Relaxed structures from a DFT study of the aqueous cleavage of the Hf-O bond of Hf(OH)3-OHf(OH)3 (a cluster model of HfO2) by NH2OH (by its O); 3 further explicit waters

They can include metastable forms and fragments. Learned potentials proposed many of the starting structures.

The reactants' complex (15 H, 2 Hf, 1 N and 11 O atoms, singlet), relaxed in B3LYP-D4 in a continuum of water:
29
pbc="F F F"
O -2.372 0.611 0.801
Hf -1.861 -1.19 1.641
O -1.519 -1.252 3.635
O -1.096 -2.663 0.422
O 0.196 -0.437 1.537
Hf 1.507 0.418 0.028
O 3.201 -0.589 0.496
O -0.4 1.436 -0.695
O 1.709 1.855 1.484
O 2.07 0.63 -2.004
N 2.529 1.845 -1.426
O 0.722 -1.474 -0.979
O -0.253 0.875 -3.368
O -3.69 -1.918 1.681
H -3.286 0.77 0.524
H -2.228 -1.528 4.234
H -1.704 -3.277 -0.013
H 3.662 -0.444 1.333
H -1.222 1.17 -0.175
H 2.227 2.647 1.29
H 0.683 0.805 -3.05
H 2.064 2.646 -1.867
H 3.541 1.935 -1.555
H -0.001 -2.009 -0.512
H 0.47 -1.398 -1.912
H -0.582 1.298 -1.655
H -0.261 1.619 -3.989
H -4.574 -2.293 1.694
H 0.468 -0.085 2.399

The products' complex (15 H, 2 Hf, 1 N and 11 O atoms, singlet), relaxed in B3LYP-D4 in a continuum of water:
29
pbc="F F F"
O -3.655 2.275 -0.418
Hf -1.775 1.807 -0.988
O -1.613 3.016 -2.513
O -1.414 0.046 -1.972
O -1.976 0.38 0.771
Hf 1.191 -2.194 0.621
O 0.947 -0.915 -1.304
O 1.384 -3.299 2.312
O -0.778 -2.642 0.308
O 0.317 -0.394 1.639
N 1.094 0.759 1.772
O 2.077 -3.565 -0.601
O 2.865 -0.964 0.87
O -0.21 2.521 0.115
H -4.16 2.942 -0.904
H -1.547 3.622 -3.255
H -1.451 0.05 -2.94
H 1.56 -0.168 -1.378
H 2.221 -3.389 2.788
H -1.485 -2.004 0.141
H 0.688 1.527 1.166
H 2.062 0.502 1.458
H 1.113 1.066 2.753
H -1.099 0.034 1.16
H 2.226 -3.409 -1.543
H -2.527 0.664 1.515
H 3.588 -0.958 0.229
H 0.04 -0.563 -1.561
H 0.315 3.253 -0.24

An intermediate (15 H, 2 Hf, 1 N and 11 O atoms, singlet), relaxed in B3LYP-D4 in a continuum of water:
29
pbc="F F F"
O -1.864 -1.285 0.143
Hf -0.716 -1.35 -1.818
O -0.087 -3.183 -1.248
O 0.517 -1.182 -3.407
O 0.684 -0.149 -0.651
Hf 0.696 1.478 0.823
O 2.459 2.162 0.132
O -0.648 2.441 -0.409
O 0.6 2.727 2.412
O 1.521 -1.08 2.732
N 2.191 -0.054 2.01
O -0.621 0.133 1.845
O -1.65 0.706 -2.021
O -2.361 -1.942 -2.836
H -2.089 -2.147 0.524
H -0.379 -3.638 -0.447
H 1.438 -0.893 -3.377
H 3.393 1.942 0.225
H -1.212 3.163 -0.098
H -0.033 2.679 3.141
H 0.567 -0.844 2.566
H 2.829 -0.524 1.359
H 2.785 0.442 2.683
H -1.175 0.527 2.535
H -1.412 -0.735 0.886
H -1.324 1.444 -1.398
H -2.615 0.771 -2.076
H -3.063 -1.381 -3.191
H 1.569 -0.228 -1.041

An intermediate (15 H, 2 Hf, 1 N and 11 O atoms, singlet), relaxed in B3LYP-D4 in a continuum of water:
29
pbc="F F F"
O -0.851 2.104 -0.615
Hf 0.275 1.014 -1.964
O -0.726 0.172 -3.5
O 0.908 2.6 -2.952
O -0.341 -0.752 -0.855
Hf 0.14 -1.572 1.107
O 2.178 -1.612 0.115
O -0.686 -3.262 0.305
O 1.06 -2.514 2.638
O 0.812 0.444 1.57
N -0.081 1.444 1.925
O -3.109 0.769 0.425
O -1.529 -0.887 2.093
O 2.173 0.299 -1.587
H -0.966 3.05 -0.788
H -0.775 0.632 -4.35
H 1.242 3.346 -3.456
H 2.295 -0.858 -0.565
H -0.718 -4.08 0.82
H 1.769 -3.17 2.632
H -0.889 1.027 2.424
H -0.434 1.904 1.042
H 0.376 2.137 2.531
H -2.613 0.148 1.005
H -2.396 1.277 -0.019
H -0.878 -1.364 -1.38
H -2.151 -1.509 2.495
H 2.958 -1.615 0.69
H 2.956 0.831 -1.786

An intermediate (15 H, 2 Hf, 1 N and 11 O atoms, singlet), relaxed in B3LYP-D4 in a continuum of water:
29
pbc="F F F"
O -0.262 3.77 -0.188
Hf -0.268 1.876 0.551
O -2.418 1.892 -0.229
O 1.535 2.012 1.511
O 0.318 0.524 -0.711
Hf 0.726 -1.485 -0.824
O -0.342 -1.569 1.264
O -1.166 -1.804 -1.645
O 1.118 -3.435 -0.314
O 2.582 -1.041 0.251
N 3.179 0.215 0.25
O -3.264 -0.547 -0.648
O 1.736 -1.521 -2.589
O -1.177 0.819 2.068
H -1.039 4.286 -0.44
H -2.59 2.409 -1.032
H 1.853 2.708 2.1
H 0.126 -2.033 1.975
H -1.409 -2.701 -1.914
H 0.957 -3.884 0.525
H 2.599 0.933 0.776
H 3.321 0.561 -0.711
H 4.105 0.156 0.695
H -2.473 -1.054 -1.014
H -3.469 -0.972 0.198
H -2.787 0.964 -0.393
H 1.332 -1.226 -3.416
H -0.695 -0.715 1.657
H -2.127 0.858 2.247

An intermediate (15 H, 2 Hf, 1 N and 11 O atoms, singlet), relaxed in B3LYP-D4 in a continuum of water:
29
pbc="F F F"
O -0.318 4.057 -0.882
Hf -0.044 2.266 0.021
O -2.305 2.014 -0.295
O 1.946 2.442 0.514
O 0.306 0.762 -1.164
Hf 1.01 -1.148 -0.993
O 2.776 0.003 -0.082
O -0.863 -1.95 -1.286
O 1.944 -2.804 -0.249
O 0.283 -1.008 1.258
N -0.562 -1.998 1.854
O -2.95 -0.539 -0.377
O 1.775 -1.299 -2.855
O -0.528 1.422 1.836
H -1.144 4.55 -0.975
H -2.676 2.437 -1.085
H 2.302 2.945 1.26
H 2.574 0.943 0.219
H -1.003 -2.903 -1.374
H 2.209 -3.027 0.652
H 0.084 -2.707 2.21
H -0.07 -0.117 1.566
H -1.053 -2.434 1.066
H -2.181 -1.089 -0.706
H -3.127 -0.863 0.519
H -2.585 1.045 -0.328
H 2.319 -2.045 -3.144
H 3.304 -0.419 0.613
H -1.421 1.464 2.208

A reactant or product on its own (5 H, 1 Hf, 1 N and 4 O atoms, singlet), relaxed in B3LYP-D4 in a continuum of water:
11
pbc="F F F"
N 1.049 -1.016 -0.932
O 0.507 0.182 -1.506
Hf -0.303 0.215 0.392
O -1.673 -1.142 0.911
O -1.295 1.922 0.047
O 0.89 0.554 1.956
H 0.75 -1.83 -1.479
H 2.073 -0.97 -0.931
H -2.366 -1.501 0.339
H -1.297 2.454 -0.76
H 1.666 1.133 1.962
